Relaxed structures: amorphous SiO2/HfO2 with an oxide layer of 50% Ag and 50% W

Each slab has the added oxide between SiO2 below and HfO2 above. Learned potentials melted, quenched and relaxed it. DFT then relaxed only its middle, for up to 12 steps.

A slab (Ag4Hf24O110Si24W4), relaxed in r2SCAN:
166
Lattice="10.5 0 0 0 10.5 0 0 0 29" pbc="T T F"
O 7.792 6.409 5.026
O 9.318 0.576 5.14
O 5.131 6.697 5.134
O 4.4 3.028 5.216
O 6.5 4.325 5.179
O 0.735 9.336 5.164
O 9.634 3.344 5.31
O 1.735 3.892 5.401
O 2.828 7.731 5.423
O 7.236 1.981 5.465
O 10.344 5.91 5.517
Si 6.416 5.857 5.601
Si 8.843 1.992 5.8
Si 5.953 2.95 5.781
O 9.013 8.357 5.78
Si 0.259 4.372 5.921
Si 9.833 9.723 5.876
Si 9.035 6.769 5.982
Si 2.049 9.017 6.021
Si 3.193 3.701 6.13
O 2.794 10.474 6.129
Si 3.943 6.858 6.237
O 3.531 5.275 6.611
O 6.294 5.914 7.23
O 3.059 2.506 7.252
O 9.304 1.963 7.369
O 5.747 2.725 7.37
Si 2.815 0.906 7.481
O 0.318 4.396 7.548
O 4.352 7.884 7.473
O 1.593 8.544 7.504
O 9.842 10.011 7.476
O 8.743 6.346 7.554
Si 10.226 0.905 8.203
O 1.346 0.961 8.172
Si 7.461 5.685 8.332
O 3.918 0.04 8.367
O 7.516 4.09 8.649
Si 4.289 8.977 8.713
O 1.72 6.28 8.832
Si 6.077 3.31 8.859
Si 0.825 4.908 8.999
Si 1.617 7.908 8.981
Ag 7.298 10.365 9.31
O 4.91 4.125 9.49
O 5.678 8.928 9.479
O 3.044 8.376 9.64
O 9.531 0.882 9.665
Ag 4.276 6.144 9.705
O 7.247 6.393 9.749
O 1.531 3.687 9.84
O 0.359 8.5 9.806
O 6.538 2.091 9.88
O 10.173 5.439 10.007
O 8.487 8.081 11.166
Si 10.068 8.492 11.244
Si 9.57 1.014 11.303
Si 7.726 6.629 11.276
Si 1.383 3.209 11.416
Si 6.654 2.286 11.509
O 0.209 2.1 11.62
Si 10.331 5.685 11.631
Ag 5.301 8.945 11.572
O 8.092 1.506 11.814
O 10.004 10.021 11.81
O 2.746 2.513 11.946
O 6.546 3.82 12.048
O 3.905 5.607 11.995
O 8.764 5.61 12.022
O 0.303 7.221 11.989
O 5.322 1.531 12.107
O 0.844 4.556 12.202
O 6.406 6.553 12.182
Si 4.028 2.15 12.898
W 5.283 5.124 12.89
O 4.411 9.097 13.422
O 4.461 3.542 13.592
O 1.67 9.621 13.776
O 3.706 1.127 14.123
O 5.186 5.933 14.477
W 3.199 9.704 14.538
O 8.273 1.144 15.115
O 1.922 2.67 15.262
Ag 10.445 1.383 15.552
O 2.369 5.404 15.637
O 5.718 2.34 15.696
O 3.211 8.279 15.735
O 10.144 4.191 16.026
Hf 3.741 2.024 16.221
O 2.925 0.152 16.328
Hf 4.249 6.348 16.31
O 5.983 10.268 16.33
W 7.068 1.306 16.361
W 1.423 4.082 16.366
O 4.753 4.758 17.266
O 2.823 3.339 17.465
O 5.553 7.383 17.462
O 7.808 2.573 17.644
O 0.416 2.392 17.722
Hf 2.498 8.994 17.704
O 7.777 0.211 17.832
O 7.961 5.293 17.797
O 2.95 6.983 17.826
O 0.49 8.674 17.765
O 0.88 5.002 18.024
O 4.616 1.77 18.064
Hf 9.45 4.06 18.135
Hf 6.37 9.186 18.149
O 8.281 8.259 18.357
O 4.309 9.297 18.649
Si 9.753 8.933 18.804
O 2.22 0.085 19.034
Hf 4.416 3.863 19.031
O 9.792 10.485 19.349
Hf 0.829 1.476 19.418
Hf 7.717 6.353 19.391
Hf 4.397 6.955 19.434
Hf 7.698 1.468 19.481
Hf 4.18 0.679 19.644
O 5.776 5.403 19.581
Hf 1.175 6.294 19.565
O 6.178 0.072 19.722
O 3.047 5.271 19.714
O 9.611 5.399 19.712
O 9.496 2.63 19.891
O 2.783 2.433 19.983
O 6.099 2.706 19.969
O 2.514 7.882 20.005
O 6.216 7.896 19.952
O 10.049 7.887 20.005
O 0.91 1.424 21.619
O 4.408 1.426 21.619
O 7.909 1.426 21.62
O 0.91 6.676 21.61
O 4.411 6.677 21.61
O 7.912 6.677 21.612
O 0.911 3.951 21.808
O 4.407 3.951 21.806
O 7.909 3.953 21.808
O 0.91 9.203 21.808
O 4.415 9.204 21.807
O 7.913 9.206 21.805
Hf 2.659 2.834 22.101
Hf 6.158 2.837 22.098
Hf 9.659 2.837 22.099
Hf 2.663 8.088 22.091
Hf 6.163 8.088 22.091
Hf 9.661 8.088 22.094
Hf 0.911 0.172 23.202
Hf 4.413 0.172 23.201
Hf 7.912 0.172 23.202
Hf 0.912 5.424 23.196
Hf 4.41 5.425 23.194
Hf 7.91 5.425 23.196
O 2.658 1.465 23.576
O 6.156 1.469 23.574
O 9.662 1.467 23.574
O 2.661 4.275 23.625
O 6.158 4.279 23.62
O 9.659 4.277 23.623
O 2.659 6.717 23.563
O 6.161 6.72 23.566
O 9.663 6.718 23.568
O 2.663 9.522 23.621
O 6.165 9.525 23.623
O 9.659 9.524 23.626

A slab (Ag4Hf24O110Si24W4), relaxed in r2SCAN:
166
Lattice="10.5 0 0 0 10.5 0 0 0 30" pbc="T T F"
O 3.676 7.601 5.393
O 3.082 10.198 5.527
O 5.307 5.463 5.608
O 2.122 2.226 5.689
O 2.661 4.949 5.683
O 0.123 4.007 5.885
O 5.762 9.239 5.899
Si 3.829 6.07 5.99
O 0.396 0.261 6.117
O 7.866 4.524 6.142
O 7.292 7.121 6.133
Si 4.127 9.036 6.072
O 8.884 2.026 6.242
Si 1.704 3.715 6.246
O 8.358 9.813 6.197
Si 1.979 0.696 6.265
Si 6.698 5.622 6.489
Si 9.169 3.607 6.567
Si 7.172 8.71 6.566
Si 9.377 0.523 6.695
O 3.804 6.419 7.573
O 4.008 9.13 7.688
O 1.901 3.538 7.849
O 2.336 0.606 7.86
O 6.119 5.39 8.041
O 9.402 3.874 8.152
O 7.287 8.563 8.199
O 9.405 0.626 8.322
O 8.967 6.445 8.436
Si 3.455 10.267 8.684
Si 4.685 5.792 8.764
Si 9.754 5.168 9.057
O 0.86 5.498 9.109
Si 8.414 7.812 9.11
O 4.608 0.813 9.207
Si 2.091 4.354 9.212
O 3.7 4.599 9.217
O 9.765 8.741 9.258
Ag 1.484 7.676 9.549
Si 9.608 10.332 9.712
O 4.888 6.767 9.998
O 2.862 9.415 9.96
O 0.43 0.296 10.498
O 9.337 4.794 10.543
O 7.773 7.437 10.515
O 1.837 3.834 10.695
O 8.352 10.351 10.727
Si 4.815 1.27 10.798
O 6.248 1.899 11.124
O 3.786 2.408 11.281
Si 4.588 6.595 11.61
Si 3.308 9.373 11.61
O 4.553 10.394 11.636
Si 3.071 3.763 11.794
O 3.961 5.127 11.832
O 3.559 7.814 11.921
Si 0.685 0.276 12.138
Si 9.046 4.596 12.142
Si 7.513 7.216 12.12
O 7.957 3.416 12.302
O 5.983 6.769 12.345
O 2.017 9.898 12.392
Si 8.352 10.098 12.373
O 0.805 1.773 12.622
Si 6.914 2.233 12.594
O 8.469 6.027 12.604
O 7.74 8.669 12.774
O 9.912 10.048 12.803
O 10.361 4.166 12.926
O 7.546 0.811 13.027
O 2.434 3.645 13.244
Si 0.92 3.113 13.548
O 5.825 2.713 13.703
O 4.826 9.375 14.309
O 0.318 6.535 14.388
O 5.306 5.418 14.794
O 0.813 2.817 15.085
O 8.982 1.553 15.223
W 5.432 3.76 15.273
O 8.17 6.584 15.394
W 9.885 6.502 15.846
W 4.813 9.638 16.003
Ag 8.524 9.858 16.01
O 3.892 3.456 16.13
O 4.239 0.854 16.224
W 10.279 1.833 16.41
O 6.752 3.671 16.436
O 0.388 0.218 16.624
O 10.234 4.963 16.716
O 6.479 9.192 16.652
Ag 6.471 6.579 16.802
O 10.281 8.042 16.755
O 3.557 8.599 16.776
Ag 3.345 6.016 17.291
O 1.361 2.673 17.599
Hf 3.318 2.028 17.723
O 9.243 2.351 17.853
O 2.39 0.266 18.373
O 5.246 2.439 18.406
O 5.399 5.21 18.383
O 8.438 7.604 18.548
O 1.614 5.274 18.564
O 8.631 10.17 18.607
Hf 6.769 3.811 18.709
Hf 0.061 3.996 18.711
O 8.601 4.768 18.738
O 5.17 7.759 18.661
Hf 10.207 8.703 18.747
O 5.165 10.291 18.678
O 1.653 8.096 18.771
Hf 6.852 8.888 19.019
Hf 3.469 8.964 18.951
O 3.305 2.193 19.825
O 0.041 2.238 20.043
O 7.162 2.206 19.993
Hf 8.833 1.054 20.057
Hf 5.264 1.174 20.087
Hf 1.716 1.023 20.172
Hf 5.068 6.255 20.162
Hf 8.555 6.256 20.152
Hf 1.738 6.41 20.177
O 10.279 7.397 20.263
O 3.449 7.56 20.433
O 0.019 10.152 20.421
O 6.88 7.456 20.485
O 6.793 4.867 20.555
O 10.457 4.92 20.569
O 3.438 5.071 20.645
O 3.417 10.223 20.641
O 6.926 10.233 20.586
O 1.683 0.838 22.239
O 5.183 0.841 22.234
O 8.674 0.84 22.236
O 1.685 6.09 22.244
O 5.187 6.092 22.246
O 8.676 6.091 22.248
O 1.687 3.561 22.433
O 5.184 3.564 22.438
O 8.682 3.564 22.436
O 1.686 8.811 22.435
O 5.189 8.81 22.439
O 8.685 8.81 22.435
Hf 3.436 4.677 22.726
Hf 6.934 4.68 22.729
Hf 10.436 4.677 22.725
Hf 3.438 9.925 22.719
Hf 6.936 9.926 22.72
Hf 10.435 9.925 22.721
Hf 1.685 2.088 23.823
Hf 5.184 2.086 23.822
Hf 8.682 2.09 23.822
Hf 1.687 7.34 23.827
Hf 5.188 7.339 23.832
Hf 8.685 7.341 23.831
O 3.437 0.79 24.192
O 6.93 0.793 24.194
O 10.428 0.793 24.192
O 10.436 3.234 24.245
O 3.436 6.043 24.201
O 6.933 6.044 24.21
O 10.437 6.043 24.199
O 3.436 8.485 24.25
O 10.436 8.486 24.25
O 3.433 3.233 24.252
O 6.933 3.235 24.252
O 6.938 8.488 24.254

A slab (Ag4Hf24O110Si24W4), relaxed in r2SCAN:
166
Lattice="10.5 0 0 0 10.5 0 0 0 30" pbc="T T F"
O 2.317 4.683 5.339
O 4.77 3.497 5.533
O 10.159 4.002 5.502
O 4.715 6.122 5.61
O 7.372 3.883 5.891
Si 3.841 4.795 5.932
O 1.594 2.268 6.113
Si 1.159 3.825 6.128
O 6.919 7.622 6.144
O 6.469 1.469 6.365
Si 6.066 3.047 6.416
O 2.811 0.039 6.486
Si 8.874 3.632 6.453
O 8.157 9.908 6.486
Si 5.41 7.195 6.62
O 8.982 2.022 6.747
O 4.389 8.449 6.688
O 9.612 7.793 6.9
Si 7.846 0.887 7.042
Si 8.081 8.376 7.027
Si 2.26 1.358 7.262
Si 3.17 9.232 7.379
O 3.602 4.779 7.531
O 1.856 8.238 7.545
O 1.033 4.197 7.715
O 8.996 4.578 7.776
O 5.712 3.369 7.988
Si 0.318 7.854 8.021
O 3.384 2.216 8.074
O 5.585 6.609 8.135
O 1.217 0.791 8.365
Si 4.162 3.597 8.473
O 7.768 0.681 8.628
Si 10.361 4.846 8.629
O 7.567 8.204 8.587
O 0.245 6.421 8.794
O 3.718 9.927 8.755
O 10.392 9.069 8.997
Si 6.339 7.448 9.326
Si 0.612 10.396 9.541
O 5.746 0.792 10.017
O 3.997 3.935 10.002
Si 4.718 10.04 10.029
Si 7.348 1.063 10.139
O 10.024 4.207 10.092
O 5.453 8.585 10.094
O 10.285 1.056 10.318
O 6.84 6.388 10.413
O 7.8 2.605 10.467
O 1.458 9.683 10.75
Si 8.927 3.571 11.145
O 7.926 0.111 11.335
O 3.846 10.388 11.344
Si 4.059 3.99 11.637
Si 0.23 1.398 11.846
Si 6.752 5.635 11.84
O 8.161 4.778 11.947
Ag 1.359 6.102 11.943
O 10.436 7.744 11.894
O 1.817 1.555 12.042
O 5.508 4.659 11.971
Si 0.77 9.071 12.095
O 4.245 2.437 12.163
O 9.829 2.686 12.208
Si 3.371 1.119 12.283
O 2.812 4.702 12.266
O 10.325 10.436 12.6
O 6.612 6.766 13.002
O 1.92 8.867 13.205
W 8.228 10.114 13.205
O 6.499 9.392 13.335
Ag 9.615 6.571 13.674
O 3.559 0.384 13.761
O 4.351 8.165 13.835
Si 5.983 7.952 13.924
Si 3.22 9.282 14.032
O 8.973 8.826 14.137
O 8.191 0.963 14.228
O 1.262 1.51 14.807
O 5.919 2.383 15.033
O 6.406 7.693 15.436
O 9.727 5.565 15.617
O 2.76 9.502 15.603
W 2.274 0.788 15.958
O 3.666 1.893 16.481
W 5.528 2.293 16.677
Ag 5.545 6.504 16.944
Ag 7.4 9.008 16.864
W 0.239 5.642 17.041
O 6.425 0.833 17.247
O 1.386 4.287 17.179
O 1.235 0.631 17.344
O 6.101 3.919 17.269
O 0.939 7.287 17.272
O 9.902 5.347 18.617
O 5.08 2.278 18.99
O 4.973 6 18.983
O 10.384 2.327 19.141
O 7.672 9.294 19.091
O 10.431 9.436 19.116
O 2.39 2.347 19.207
O 7.468 5.883 19.231
O 5.193 9.328 19.155
O 2.46 9.414 19.152
O 7.574 2.391 19.267
O 2.078 5.872 19.305
Hf 1.221 7.829 19.321
Hf 6.357 0.599 19.444
Hf 1.145 3.953 19.426
Hf 6.335 4.099 19.394
Hf 1.074 0.637 19.483
Hf 6.287 7.619 19.6
Hf 3.647 5.873 20.625
O 10.132 7.439 20.564
Hf 9.038 9.34 20.62
Hf 3.777 2.35 20.65
Hf 9.014 2.359 20.663
Hf 8.928 5.792 20.654
Hf 3.789 9.388 20.678
O 4.875 4.144 20.774
O 4.93 0.636 20.914
O 10.168 4.17 20.86
O 10.134 0.598 20.956
O 4.885 7.572 21.006
O 7.634 0.53 21.073
O 2.391 0.602 21.115
O 2.389 4.076 21.107
O 7.612 4.118 21.117
O 7.642 7.634 21.14
O 2.378 7.681 21.079
O 3.531 2.355 22.782
O 8.782 2.352 22.785
O 3.527 5.862 22.78
O 8.779 5.851 22.784
O 8.785 9.347 22.786
O 3.533 9.354 22.778
O 1.006 2.355 22.974
O 6.259 2.354 22.979
O 1.003 5.856 22.974
O 6.254 5.854 22.976
O 1.008 9.354 22.973
O 6.259 9.353 22.979
Hf 2.124 0.605 23.263
Hf 7.374 0.603 23.271
Hf 2.12 4.107 23.264
Hf 7.371 4.105 23.27
Hf 2.123 7.605 23.262
Hf 7.372 7.603 23.269
Hf 4.787 2.353 24.366
Hf 10.039 2.352 24.367
Hf 4.784 5.855 24.364
Hf 10.037 5.853 24.366
Hf 4.787 9.352 24.363
Hf 10.041 9.351 24.365
O 3.495 0.606 24.735
O 8.748 0.605 24.741
O 3.491 4.109 24.735
O 8.745 4.105 24.74
O 3.494 7.61 24.736
O 8.745 7.602 24.742
O 0.688 0.602 24.787
O 5.935 0.603 24.792
O 0.685 4.104 24.789
O 5.932 4.104 24.792
O 0.687 7.604 24.789
O 5.934 7.601 24.791

A slab (Ag4Hf24O110Si24W4), relaxed in r2SCAN:
166
Lattice="10.5 0 0 0 10.5 0 0 0 30" pbc="T T F"
O 1.498 8.148 5.323
O 9.318 9.075 5.425
O 4.139 8.991 5.453
O 3.448 6.298 5.743
O 6.758 9.815 5.692
Si 2.994 7.885 5.926
Si 0.307 8.926 6.114
O 0.81 10.486 6.217
Si 5.265 9.789 6.379
Si 8.231 9.89 6.351
O 5.073 0.924 6.553
O 8.931 0.849 6.742
O 4.364 3.748 6.784
O 0.397 2.699 6.995
Si 3.603 5.219 7.004
Si 0.012 1.104 7.106
Si 4.455 2.186 7.39
O 2.082 4.79 7.434
O 2.825 8.132 7.534
O 10.45 8.149 7.532
O 2.952 1.601 7.589
O 5.263 8.869 7.756
O 8.076 9.159 7.784
Si 1.056 3.74 8.104
O 4.382 6.175 8.111
O 8.307 6.559 8.203
Si 4.171 7.804 8.392
Si 9.045 8.014 8.362
O 0.596 0.721 8.604
O 5.297 2.321 8.789
Si 2.056 1.378 8.922
O 6.665 4.502 8.904
O 10.365 4.466 8.91
O 1.789 2.939 9.316
Si 7.545 5.743 9.349
Si 6.096 3.229 9.83
O 4.222 8 9.944
O 9.354 8.353 9.923
O 2.776 0.6 10.14
O 7.35 2.379 10.282
Si 10.064 4.207 10.476
O 7.025 6.762 10.509
O 8.884 0.364 10.584
O 8.578 5.051 10.589
O 9.823 2.712 10.909
Si 9.729 9.562 10.978
O 0.826 9.71 10.997
O 5.221 3.73 11.092
Si 8.501 1.79 11.261
O 2.377 6.687 11.274
Si 3.654 7.664 11.414
O 0.46 5.001 11.476
Si 2.244 10.3 11.49
Si 7.932 6.171 11.754
O 2.801 4.181 11.986
O 3.21 9.098 11.959
Si 1.83 5.456 12.177
O 9.223 6.85 12.341
O 4.77 6.907 12.273
Si 4.257 3.673 12.424
O 9.32 9.338 12.532
O 2.157 0.716 12.79
O 8.117 1.92 12.786
O 6.986 5.585 12.865
O 4.202 2.215 13.076
O 5.87 9.432 13.287
Si 5.519 6.067 13.44
Si 9.329 8.046 13.471
O 4.774 4.654 13.614
O 1.576 5.899 13.68
Si 3.087 1.36 13.989
Ag 6.464 1.749 14.366
Ag 9.343 2.7 14.416
O 0.117 7.856 14.4
O 8.009 7.894 14.358
O 5.663 6.99 14.721
O 9.725 5.045 14.841
W 6.425 8.831 14.78
O 4.074 0.459 14.899
O 2.037 2.172 14.879
W 0.455 6.149 15.272
O 7.352 10.172 15.452
O 1.744 5.263 16.14
Ag 8.765 0.878 16.338
O 5.224 8.862 16.323
O 10.089 2.433 16.515
O 5.778 1.585 16.794
Hf 1.41 1.843 16.807
O 5.139 5.444 16.817
O 2.283 0.063 16.87
Hf 4.196 0.084 16.92
O 10.193 6.924 16.852
O 3.021 2.903 17.306
Hf 3.33 4.928 17.395
O 7.579 7.228 17.445
Hf 5.489 7.159 17.606
O 3.338 6.961 17.842
O 7.511 0.381 18.508
W 6.401 1.795 18.511
O 7.385 3.285 18.538
W 9.149 7.084 18.451
O 4.445 1.27 18.765
O 4.301 9.285 18.816
O 1.824 4.512 18.913
O 1.263 1.715 19.042
O 4.47 4.157 19.069
O 1.231 9.475 19.11
O 8.619 5.589 19.288
Hf 2.625 8.147 19.332
O 0.438 6.901 19.433
O 8.751 8.56 19.358
Hf 2.948 2.783 19.495
O 5.615 6.75 19.563
O 6.185 1.545 20.377
O 8.904 1.857 20.394
Hf 8.272 3.73 20.388
Hf 4.627 0.043 20.549
Hf 1.242 0.271 20.531
Hf 8.205 0.022 20.559
Hf 1.231 5.432 20.558
Hf 4.688 5.37 20.64
O 2.95 6.622 20.631
O 3.05 1.355 20.909
Ag 7.314 7.076 21.05
O 6.471 4.322 21.129
O 10.064 4.315 21.111
O 2.925 9.377 21.083
O 6.434 9.551 21.103
O 2.934 4.121 21.157
O 9.983 9.863 21.174
O 1.211 0.263 22.773
O 4.696 0.255 22.767
O 8.216 0.257 22.772
O 1.212 5.512 22.767
O 4.712 5.508 22.771
O 8.194 5.511 22.772
O 1.206 2.989 22.97
O 4.705 2.979 22.954
O 8.2 2.985 22.96
O 1.211 8.235 22.96
O 4.709 8.231 22.962
O 8.212 8.235 22.97
Hf 2.959 4.102 23.251
Hf 6.451 4.104 23.255
Hf 9.953 4.1 23.253
Hf 6.459 9.346 23.251
Hf 2.96 9.352 23.253
Hf 9.963 9.354 23.259
Hf 4.703 1.515 24.348
Hf 1.207 1.516 24.356
Hf 8.204 1.518 24.351
Hf 1.211 6.768 24.35
Hf 4.708 6.764 24.355
Hf 8.207 6.764 24.356
O 2.955 0.224 24.728
O 6.453 0.224 24.715
O 9.961 0.226 24.73
O 2.96 5.475 24.722
O 6.453 5.472 24.733
O 9.956 5.475 24.719
O 2.96 2.666 24.779
O 6.45 2.665 24.779
O 9.949 2.665 24.778
O 2.958 7.917 24.78
O 6.457 7.914 24.782
O 9.963 7.914 24.782

A slab (Ag4Hf24O110Si24W4), relaxed in r2SCAN:
166
Lattice="10.5 0 0 0 10.5 0 0 0 30" pbc="T T F"
O 9.98 6.447 5.296
O 8.835 9.25 5.316
O 1.002 4.284 5.642
O 8.344 1.584 5.723
Si 9.176 7.733 5.934
O 8.813 4.104 6.037
O 4.013 0.08 6.097
O 3.7 4.014 6.059
Si 10.143 5.045 6.136
O 7.734 7.048 6.126
O 5.351 8.254 6.09
Si 8.335 0.041 6.245
O 2.123 1.965 6.162
O 6.27 3.27 6.308
Si 2.203 3.553 6.468
O 1.362 9.98 6.521
Si 7.845 2.907 6.558
O 6.756 10.362 6.585
Si 2.582 0.539 6.75
O 5.545 5.747 6.678
Si 5.262 9.753 6.713
Si 6.294 7.138 6.807
Si 5.084 4.227 6.876
O 10.095 8.07 7.231
O 9.394 0.018 7.5
Si 0.196 9.522 7.586
O 10.331 5.324 7.738
O 1.98 3.914 8.056
O 7.871 2.614 8.173
O 2.798 0.661 8.349
O 4.989 9.603 8.3
O 4.756 4.007 8.445
O 6.611 7.559 8.355
Si 0.583 4.335 8.785
O 10.26 2.956 8.958
O 0.914 9.46 9.035
Si 5.83 8.625 9.276
Si 8.775 2.658 9.519
Si 2.068 10.459 9.604
Si 4.324 4.15 9.972
O 0.689 5.022 10.24
O 4.791 7.809 10.196
O 6.725 9.56 10.249
O 1.316 1.097 10.425
O 8.79 1.316 10.441
O 8.322 3.848 10.541
O 3.377 5.39 10.452
O 3.673 2.778 10.575
O 3.116 9.764 10.614
O 5.685 4.366 10.821
Si 3.995 8.628 11.353
O 5.409 1.077 11.531
Si 6.294 10.222 11.681
Si 0.638 4.639 11.822
Si 4.14 2.003 11.933
Si 1.24 1.518 11.965
O 0.845 3.063 12.031
Si 3.189 5.997 11.972
O 2.999 7.594 12.049
Si 8.881 1.095 12.068
Si 8.4 4.012 12.169
O 5.17 9.218 12.328
O 7.714 0.004 12.436
Si 5.571 4.479 12.431
O 10.414 0.71 12.54
O 9.681 4.964 12.459
O 2.771 1.357 12.574
O 1.833 5.391 12.593
O 8.518 2.51 12.779
O 4.54 5.658 12.824
O 7.096 4.659 12.893
O 4.823 3.102 12.958
Ag 5.88 2.539 15.047
Ag 8.696 7.965 15.093
O 7.1 0.67 15.36
O 7.242 6.202 15.383
O 0.069 6.941 15.644
O 3.53 9.959 15.881
O 3.813 2.221 16.089
O 0.358 4.25 16.077
O 7.018 3.753 16.565
Ag 10.474 2.252 16.794
O 7.499 8.889 16.775
W 7.1 5.452 16.948
W 0.261 5.771 16.926
W 7.27 0.096 17.008
W 3.576 0.708 17.034
Ag 3.663 4.176 17.17
O 5.52 0.762 17.541
O 8.826 0.905 17.509
O 1.842 1.026 17.525
O 8.883 6.045 17.512
O 5.472 6.052 17.485
O 1.934 6.168 17.49
O 3.634 10.383 19.023
O 0.163 5.102 19.071
O 7.196 5.066 19.16
O 7.178 10.308 19.188
O 3.711 2.331 19.332
O 0.132 2.371 19.345
O 3.657 5.078 19.296
O 7.143 2.3 19.432
O 7.172 7.541 19.406
O 0.145 7.567 19.371
O 3.678 7.586 19.381
O 0.143 10.375 19.397
Hf 1.829 1.059 19.636
Hf 1.964 6.342 19.61
Hf 5.379 6.323 19.607
Hf 5.436 1.11 19.681
Hf 8.938 1.05 19.677
Hf 8.91 6.354 19.669
Hf 0.163 3.749 20.808
Hf 3.659 3.72 20.837
Hf 7.172 3.737 20.827
Hf 3.662 8.971 20.822
Hf 7.153 8.954 20.84
Hf 0.163 8.969 20.85
O 1.873 4.885 21.039
O 5.442 4.877 21.042
O 8.935 4.892 21.046
O 5.384 10.13 21.025
O 1.984 10.117 21.059
O 8.854 10.115 21.113
O 1.905 2.369 21.265
O 5.393 2.377 21.316
O 8.931 2.375 21.296
O 1.919 7.617 21.287
O 5.409 7.617 21.297
O 8.914 7.62 21.311
O 0.157 3.514 22.96
O 3.655 3.513 22.964
O 7.16 3.517 22.966
O 0.162 8.763 22.973
O 3.671 8.767 22.971
O 7.166 8.768 22.976
O 0.162 0.989 23.155
O 3.662 0.99 23.161
O 7.162 0.994 23.168
O 0.162 6.242 23.159
O 3.662 6.243 23.159
O 7.161 6.244 23.166
Hf 1.911 2.108 23.445
Hf 8.913 2.109 23.449
Hf 5.411 2.108 23.452
Hf 1.912 7.359 23.454
Hf 5.413 7.36 23.458
Hf 8.913 7.362 23.459
Hf 0.16 4.772 24.544
Hf 3.658 4.773 24.545
Hf 7.16 4.774 24.55
Hf 0.164 10.027 24.551
Hf 3.663 10.025 24.553
Hf 7.163 10.026 24.557
O 1.909 3.483 24.914
O 5.409 3.483 24.919
O 8.911 3.484 24.918
O 1.915 8.734 24.923
O 5.414 8.736 24.927
O 8.914 8.735 24.931
O 1.91 0.676 24.977
O 5.41 0.676 24.981
O 8.917 0.677 24.978
O 1.911 5.923 24.974
O 5.407 5.922 24.981
O 8.913 5.924 24.979
